Relaxed structures from a DFT study of interstitial Si in HfZrO4 (P21)

They can include metastable forms and reference structures, such as a clean host or a free molecule. Learned potentials proposed many of the starting structures, and made any amorphous part.

A periodic cell (Hf16O64SiZr16, charge +3, atomic moments summing to 0.7 μB), relaxed in DD-RSH-CAM:
97
Lattice="-0.0046 0 10.5321 10.0993 0 5.2652 -0.0023 10.1551 5.266" pbc="T T T"
O 2.471 1.094 1.944
Zr 0.993 2.527 2.563
O 2.87 3.25 3.2
O 0.141 1.221 3.85
O 0.148 6.308 3.866
O 0.172 3.779 4.091
O 2.797 0.667 4.556
O 2.826 5.849 4.59
Hf 3.849 2.465 5.085
Hf 1.189 5.05 5.468
O 2.192 3.283 5.886
O 7.369 3.397 6.022
O 5.049 1.247 6.161
O 2.386 8.649 6.28
O 10.037 1.262 6.45
O 4.886 6.397 6.52
O 4.904 3.809 6.756
O 7.38 0.746 7.105
O 2.128 0.789 7.114
O 2.213 5.894 7.137
O 7.272 5.903 7.195
Zr 6.318 2.52 7.625
Zr 1.111 2.506 7.675
Zr 6.282 7.66 7.75
Zr 1.134 7.548 7.787
Zr 8.902 5.067 8.056
Zr 3.907 5.173 8.072
Zr 3.665 9.822 8.07
O 2.688 3.499 8.504
O 7.939 3.262 8.619
O 2.809 8.191 8.802
O 7.871 8.431 8.753
O 5.326 1.157 8.916
O 0.067 1.234 9.077
O 0.203 6.293 9.164
O 5.261 6.425 9.181
O 5.236 3.831 9.313
O 0.203 3.767 9.407
O 0.178 8.828 9.406
O 5.174 9.013 9.376
O 2.729 0.644 9.706
Hf 3.823 2.36 9.7
O 7.874 0.767 9.806
O 7.881 5.803 9.834
O 2.888 5.839 9.871
Hf 8.877 2.517 10.367
Hf 8.954 7.547 10.389
Hf 3.923 7.588 10.478
Hf 6.195 0.039 10.645
Hf 1.245 5.066 10.687
Hf 6.242 5.051 10.707
Hf 6.391 9.984 10.772
Hf 1.175 10.112 10.756
O 2.604 3.154 11.269
O 7.237 3.295 11.284
O 4.741 1.495 11.375
O 7.369 8.311 11.359
O 2.32 8.439 11.41
O 9.847 1.239 11.703
O 4.883 6.268 11.8
O 9.931 6.335 11.765
O 9.917 3.804 11.963
O 5.005 8.804 11.992
O 9.982 8.866 11.986
O 4.857 3.722 12.258
O 7.152 0.75 12.407
Si 3.694 2.403 12.436
O 2.197 5.781 12.456
O 7.236 5.767 12.467
Zr 1.199 7.558 13.034
Zr 6.43 2.528 13.065
Zr 6.283 7.55 13.095
Zr 3.79 10.056 13.243
Zr 8.929 5.092 13.382
Zr 3.891 5.195 13.425
Zr 8.91 10.07 13.386
O 4.647 1.587 13.73
O 7.975 3.352 13.955
O 2.817 8.278 14.028
O 7.925 8.342 13.959
O 5.229 6.368 14.477
O 0.171 8.856 14.667
O 5.202 8.855 14.675
O 5.204 3.809 14.757
O 7.691 0.93 14.952
O 7.867 5.88 15.095
Hf 8.95 2.528 15.634
Hf 8.91 7.584 15.708
Hf 3.872 7.657 15.697
Hf 1.146 10.107 15.931
Hf 6.213 5.085 16.013
O 7.314 8.457 16.576
O 9.967 6.308 16.988
O 10.024 3.805 17.22
O 4.951 8.955 17.249
O 9.952 8.84 17.292
Zr 8.868 10.126 18.56

A periodic cell (Hf16O64SiZr16, charge -1, atomic moments summing to 0.7 μB), relaxed in r2SCAN:
97
Lattice="-0.0046 0 10.5321 10.0993 0 5.2652 -0.0023 10.1551 5.266" pbc="T T T"
O 1.942 0.332 2.009
Zr 1.185 2.419 2.328
O 2.772 3.596 3.334
O 0.193 6.337 3.842
O 0.181 1.286 3.885
O 5.465 1.167 4.058
O 0.16 3.815 4.051
O 2.884 0.698 4.642
O 7.991 0.688 4.599
O 2.861 5.905 4.595
Hf 3.96 2.485 5.062
Hf 1.155 0.014 5.436
Hf 1.193 5.051 5.398
O 2.219 3.242 5.902
O 2.15 8.273 5.908
O 7.237 3.251 5.965
O 4.84 1.272 6.511
O 9.877 1.262 6.453
O 4.847 6.358 6.483
O 4.89 3.817 6.684
O 2.116 0.678 7.219
O 7.212 0.688 7.218
O 2.135 5.748 7.189
O 7.208 5.782 7.213
Zr 6.211 2.545 7.749
Zr 1.155 2.554 7.688
Zr 1.181 7.643 7.697
Zr 6.225 7.628 7.748
Zr 8.94 5.062 8.047
Zr 8.953 0.017 8.069
Zr 3.864 5.087 8.051
Zr 3.853 10.12 8.139
O 2.887 3.22 8.517
O 7.91 3.251 8.621
O 2.89 8.233 8.619
O 7.949 8.302 8.604
O 0.203 1.298 9.125
O 5.197 1.273 9.115
O 5.243 6.329 9.133
O 0.173 6.385 9.112
O 0.177 3.859 9.248
O 0.195 8.901 9.32
O 5.21 3.805 9.366
O 5.236 8.845 9.35
O 7.898 0.749 9.826
O 2.857 5.79 9.822
O 7.895 5.791 9.843
O 2.837 0.674 9.861
Hf 3.751 2.499 10.257
Hf 8.911 2.565 10.35
Hf 8.941 7.59 10.343
Hf 3.864 7.59 10.359
Hf 6.24 0.001 10.692
Hf 1.137 5.114 10.658
Hf 6.246 5.069 10.691
Hf 6.273 10.123 10.752
O 1.984 3.304 10.997
O 7.254 8.286 11.221
O 2.197 8.375 11.22
O 7.191 3.279 11.253
O 4.899 1.276 11.707
O 9.878 1.283 11.731
O 9.908 6.326 11.707
O 4.879 6.35 11.739
O 9.9 3.809 11.889
O 4.882 8.882 11.942
O 9.844 8.852 11.888
O 4.62 3.799 11.991
O 2.173 5.867 12.398
O 7.22 0.638 12.47
O 7.181 5.769 12.474
Si 3.717 2.531 12.876
Zr 1.181 7.642 12.971
Zr 6.27 7.648 12.996
Zr 6.282 2.454 13.082
Zr 8.938 0.008 13.35
Zr 8.924 5.093 13.319
Zr 3.862 10.149 13.303
Zr 3.873 5.349 13.395
O 2.937 8.275 13.844
O 7.955 3.285 13.92
O 7.953 8.341 13.877
O 5.29 6.445 14.46
O 5.235 3.907 14.619
O 0.203 8.868 14.559
O 5.252 8.934 14.588
O 7.916 5.825 15.107
Hf 8.936 2.569 15.611
Hf 8.922 7.628 15.627
Hf 3.902 7.681 15.664
Hf 6.24 5.09 15.992
Hf 1.13 10.098 15.963
O 7.228 8.335 16.487
O 9.884 6.374 17.005
O 9.851 3.827 17.148
O 4.85 8.898 17.195
O 9.905 8.901 17.177

A periodic cell (Hf16O64SiZr16, charge -3, atomic moments summing to 0.7 μB), relaxed in r2SCAN:
97
Lattice="-0.0046 0 10.5321 10.0993 0 5.2652 -0.0023 10.1551 5.266" pbc="T T T"
Si 1.623 0.167 2.528
Zr 1.322 2.709 2.5
O 3.361 1.988 2.952
O 2.479 3.935 3.739
O 0.177 6.258 3.782
O 0.327 1.231 3.891
O 5.482 1.246 3.972
O 0.037 3.754 4.083
O 7.969 0.622 4.555
O 3.125 0.423 4.912
Hf 3.809 2.407 4.916
Hf 1.315 4.934 5.293
O 7.221 3.254 5.914
O 2.14 8.339 5.88
O 2.185 3.059 5.971
O 9.811 1.285 6.399
O 4.848 6.378 6.433
O 4.875 1.321 6.485
O 4.875 3.858 6.661
O 2.152 5.628 7.103
O 7.194 5.76 7.139
O 7.218 0.656 7.166
O 2.078 0.601 7.268
Zr 1.157 7.63 7.647
Zr 1.176 2.496 7.722
Zr 6.188 2.538 7.692
Zr 6.208 7.594 7.702
Zr 3.873 0.034 8.015
Zr 8.886 5.011 8.025
Zr 3.847 5.09 8.046
Zr 4.035 10.135 8.129
O 3.047 7.947 8.489
O 7.943 8.243 8.537
O 2.901 3.183 8.594
O 7.905 3.175 8.565
O 0.144 1.242 9.083
O 5.225 1.269 9.107
O 0.198 6.294 9.077
O 5.276 6.3 9.127
O 0.197 3.771 9.301
O 5.234 3.779 9.326
O 5.3 8.836 9.309
O 0.104 8.775 9.375
O 7.955 0.695 9.775
O 2.889 5.692 9.848
O 7.875 5.72 9.794
O 2.816 0.732 9.889
Hf 8.905 7.509 10.295
Hf 3.875 7.579 10.31
Hf 3.87 2.52 10.369
Hf 8.886 2.485 10.369
Hf 1.148 5.079 10.665
Hf 6.189 5.057 10.688
Hf 1.226 10.057 10.697
Hf 6.259 10.142 10.725
O 7.173 8.227 11.149
O 7.222 3.248 11.208
O 2.207 3.301 11.24
O 2.162 8.227 11.162
O 4.966 1.266 11.644
O 9.896 1.21 11.701
O 9.932 6.262 11.657
O 4.849 6.36 11.718
O 9.677 8.741 11.75
O 9.922 3.737 11.917
O 4.823 3.84 11.926
O 4.856 8.903 11.909
O 7.229 0.685 12.415
O 7.203 5.742 12.429
O 2.169 5.814 12.389
Zr 6.237 7.627 12.942
Zr 6.164 2.539 12.981
Zr 1.193 7.585 12.986
Zr 8.944 5.044 13.254
Zr 9.008 10.084 13.256
Zr 3.86 5.184 13.369
O 7.916 3.2 13.82
O 7.927 8.257 13.829
O 2.914 8.37 13.808
O 5.256 6.381 14.396
O 5.176 3.826 14.544
O 0.178 8.806 14.517
O 5.266 8.921 14.538
O 7.9 5.738 15.061
O 2.832 6.09 15.09
Hf 8.902 2.523 15.591
Hf 8.884 7.537 15.609
Hf 3.88 7.723 15.617
Hf 6.183 5.057 15.942
Hf 1.053 10.114 15.869
Hf 6.269 10.152 15.905
O 7.248 8.335 16.462
O 9.891 6.327 16.964
O 9.885 3.822 17.135
O 4.904 8.907 17.149
O 9.935 8.839 17.184
Zr 8.905 10.115 18.544
